Relaxed structures: Mo(110) on MgTiO3(10−14) (ilmenite structure)

The metal film is strained to fit the substrate, and the learned potential PET-MAD placed it. DFT then relaxed the substrate's upper half and the film's two nearest planes, with the rest of the film rigid.

The substrate's slab alone (16 Mg, 48 O and 16 Ti atoms), relaxed in r2SCAN+rVV10:
80
Lattice="2.8329 4.1725 0 -12.2908 8.3449 0 0 0 29.8025" pbc="T T F"
O -0.934 2.451 5.5
O -7.079 6.624 5.5
O 1.459 4.124 6.15
O -4.686 8.296 6.15
O -3.63 3.217 6.184
O -9.776 7.39 6.184
Ti -2.428 1.843 6.477
Ti -8.574 6.015 6.477
Mg -5.585 3.898 6.618
Mg -11.731 8.07 6.618
Ti 0.164 3.041 6.797
Ti -5.982 7.214 6.797
O -0.916 4.713 7.119
Mg -2.908 4.89 7.056
O -7.061 8.885 7.119
Mg -9.054 9.063 7.056
O -4.874 5.633 7.176
O -11.02 9.806 7.176
O -1.518 2.239 8
O -7.664 6.412 8
O -2.752 6.767 8.139
O -8.897 10.94 8.139
O 0.715 3.429 8.873
O -3.309 4.28 8.94
O -5.43 7.602 8.873
O -9.455 8.452 8.94
Mg -1.298 3.95 9.203
Ti -4.438 6.082 9.178
Mg -7.443 8.123 9.203
Ti -10.583 10.254 9.178
Mg -1.51 1.04 9.638
Mg -7.656 5.212 9.638
Ti -1.737 7.272 9.631
Ti -7.882 11.445 9.631
O -5.668 4.873 9.895
O -0.72 5.748 9.95
O -11.813 9.045 9.895
O -6.866 9.921 9.95
O -3.394 6.539 10.678
O -9.54 10.712 10.678
O -1.357 2.782 10.857
O -7.502 6.955 10.857
O -4.03 3.571 11.582
O 0.917 4.447 11.637
O -10.176 7.743 11.582
O -5.228 8.62 11.637
Ti -3.014 2.047 11.901
Ti -9.159 6.219 11.901
Mg -3.24 8.279 11.894
Mg -9.386 12.451 11.894
Mg -3.453 5.368 12.328
Mg -9.598 9.541 12.328
Ti -0.312 3.238 12.355
Ti -6.457 7.411 12.355
O -1.441 5.039 12.592
O -7.587 9.212 12.592
O 0.679 1.716 12.659
O -5.467 5.889 12.659
O -2 2.551 13.394
O -8.146 6.723 13.394
O -3.232 7.079 13.531
O -9.378 11.251 13.531
O 0.124 3.684 14.353
O -3.837 4.604 14.411
O -6.022 7.857 14.353
O -9.983 8.777 14.411
Mg -1.844 4.427 14.474
Mg -7.99 8.599 14.474
Ti 1.229 2.103 14.734
Ti -4.916 6.275 14.734
Mg 0.832 5.42 14.913
Mg -5.313 9.592 14.913
Ti -2.324 7.474 15.053
Ti -8.47 11.646 15.053
O -1.123 6.099 15.347
O -7.268 10.271 15.347
O -0.066 1.021 15.381
O -6.212 5.194 15.381
O -3.818 6.865 16.03
O -9.964 11.038 16.03

The strained film alone (44 Mo atoms), relaxed in r2SCAN+rVV10:
44
Lattice="2.8329 4.1725 0 -12.2908 8.3449 0 0 0 29.8025" pbc="T T F"
Mo 0.683 2.736 18.214
Mo -1.809 3.874 18.214
Mo -4.302 5.012 18.214
Mo 0.853 5.391 18.214
Mo -6.794 6.15 18.214
Mo -1.639 6.529 18.214
Mo -9.286 7.288 18.214
Mo -4.131 7.667 18.214
Mo -11.778 8.426 18.214
Mo -6.624 8.805 18.214
Mo -9.116 9.943 18.214
Mo -0.653 1.975 20.372
Mo -3.145 3.113 20.372
Mo 2.01 3.493 20.372
Mo -5.637 4.251 20.372
Mo -0.483 4.63 20.372
Mo -2.975 5.769 20.372
Mo -5.467 6.906 20.372
Mo -7.959 8.044 20.372
Mo -10.452 9.182 20.372
Mo -5.297 9.562 20.372
Mo -7.789 10.7 20.372
Mo 0.681 2.735 22.609
Mo -1.811 3.873 22.609
Mo -4.304 5.011 22.609
Mo 0.851 5.39 22.609
Mo -6.796 6.149 22.609
Mo -1.641 6.528 22.609
Mo -9.288 7.287 22.609
Mo -4.133 7.666 22.609
Mo -11.78 8.425 22.609
Mo -6.625 8.804 22.609
Mo -9.118 9.942 22.609
Mo -0.65 1.976 24.831
Mo -3.143 3.114 24.831
Mo 2.012 3.494 24.831
Mo -5.635 4.252 24.831
Mo -0.48 4.631 24.831
Mo -2.972 5.769 24.831
Mo -5.465 6.907 24.831
Mo -7.957 8.045 24.831
Mo -10.449 9.183 24.831
Mo -5.294 9.563 24.831
Mo -7.786 10.7 24.831
